Relaxed crystal structures

CN (R-3m), relaxed in r2SCAN+rVV10:
{"group": "R-3m", "cell": {"a": 7.06, "c": 9.062}, "sites": [["C", "18h", 0.4389, 0.5611, -0.0041], ["N", "18h", 0.2215, 0.7785, -0.0043]]}

S4N2 (P42nm), relaxed in r2SCAN+rVV10:
{"group": "P4_2nm", "cell": {"a": 11.151, "c": 3.744}, "sites": [["N", "8d", 0.0713, 0.2449, 0], ["S", "4c", 0.1118, 0.1118, 0.0624], ["S", "4c", 0.3241, 0.3241, -0.0018], ["S", "8d", 0.1434, 0.6503, 0.3278]]}
